Relaxed surfaces of PdSn7Sr16O32 (Pm)

Miller indices refer to the conventional cell with roughly a = 8.1 Å, b = 8.1 Å, c = 12.5 Å, beta = 90.0°. A slab's termination, or an adsorbate's site, needn't be the most stable one. Unless it was free, the lattice is the bulk crystal's, which may come from another functional.

A (001) slab (32 O, 1 Pd, 7 Sn and 16 Sr atoms), relaxed in r2SCAN with the first 17 atoms held:
56
Lattice="8.1336 0 0 0 8.163 0 0 0 26.0978" pbc="T T F"
O 1.984 4.082 10.314
O 6.085 0 10.608
Sr 2.052 2.042 11.883
Sr 6.041 2.176 11.925
Sr 6.041 5.987 11.925
Sr 2.052 6.121 11.883
O 4.162 4.082 12.145
O 3.668 0 12.166
O 7.823 4.082 12.187
O 6.192 1.721 14.316
O 1.842 2.213 14.299
O 1.842 5.95 14.299
O 6.192 6.442 14.316
Sr 4.124 0 14.516
Sr 0.012 4.082 14.542
Sr 3.874 4.082 14.544
Sr 8.008 0 14.638
O 8.061 0.746 7.404
O 8.061 7.417 7.404
O 3.761 4.082 8.038
O 4.484 0 8.169
Sr 6.127 1.937 8.249
Sr 1.823 2.093 8.22
O 0.129 4.082 8.155
Sr 1.823 6.07 8.22
Sr 6.127 6.226 8.249
O 1.955 0 9.851
O 6.048 4.082 9.94
Sn 4.008 4.082 10.012
Sn 4.033 0 10.118
Sn 8.079 4.082 10.145
O 4.034 2.041 10.192
O 4.034 6.122 10.192
Pd 8.109 0 10.339
O 8.103 2.01 10.31
O 8.103 6.153 10.31
O 5.91 4.082 16.04
O 1.803 0 16.17
O 4.025 1.861 16.241
O 4.025 6.302 16.241
Sn 1.989 2.046 16.363
Sn 6.058 2.038 16.362
Sn 1.989 6.117 16.363
Sn 6.058 6.125 16.362
O 8.091 2.212 16.514
O 8.091 5.951 16.514
O 2.182 4.082 16.581
O 6.26 0 16.709
Sr 0.224 0 18.221
Sr 3.96 0 18.17
Sr 4.116 4.082 18.223
Sr 7.863 4.082 18.22
O 2.092 1.751 18.389
O 5.941 2.383 18.377
O 5.941 5.78 18.377
O 2.092 6.412 18.389

A (001) slab (32 O, 1 Pd, 7 Sn and 16 Sr atoms), relaxed in r2SCAN with the first 17 atoms held:
56
Lattice="8.1336 0 0 0 8.163 0 0 0 25.8983" pbc="T T F"
Sr 0.161 0 11.507
Sr 4.042 0 11.67
Sr 4.019 4.082 11.677
Sr 7.967 4.082 11.663
O 2.211 1.855 11.799
O 5.921 2.367 11.789
O 5.921 5.796 11.789
O 2.211 6.308 11.799
O 8.009 0.742 13.712
O 8.009 7.421 13.712
O 4.354 0 14.119
O 0.117 4.082 14.109
O 3.82 4.082 14.063
Sr 6.031 2.025 14.249
Sr 6.031 6.138 14.249
Sr 1.92 2.054 14.271
Sr 1.92 6.109 14.271
O 6.221 1.703 7.742
O 1.906 2.338 7.727
O 1.906 5.825 7.727
O 6.221 6.46 7.742
Sr 4.282 0 7.889
Sr 8.021 0 7.859
Sr 3.786 4.082 7.923
Sr 0.031 4.082 7.959
O 5.872 4.082 9.393
O 1.778 0 9.511
O 4.048 1.802 9.593
O 4.048 6.361 9.593
Sn 2.023 2.037 9.742
Sn 2.023 6.126 9.742
Sn 6.072 2.053 9.753
Sn 6.072 6.11 9.753
O 8.116 2.274 9.922
O 8.116 5.889 9.922
O 2.227 4.082 9.964
O 6.242 0 10.085
O 1.964 0 15.907
O 6.052 4.082 15.95
Sn 4.006 4.082 16.062
Sn 4.052 0 16.167
O 4.044 2.04 16.158
Sn 8.09 4.082 16.175
O 4.044 6.123 16.158
O 1.985 4.082 16.35
Pd 8.104 0 16.387
O 8.121 2.023 16.416
O 8.121 6.14 16.416
O 6.079 0 16.737
Sr 2.108 2.028 17.844
Sr 2.108 6.136 17.844
Sr 6.02 2.254 17.903
Sr 6.02 5.909 17.903
O 4.17 4.082 18.125
O 3.585 0 18.182
O 7.784 4.082 18.225
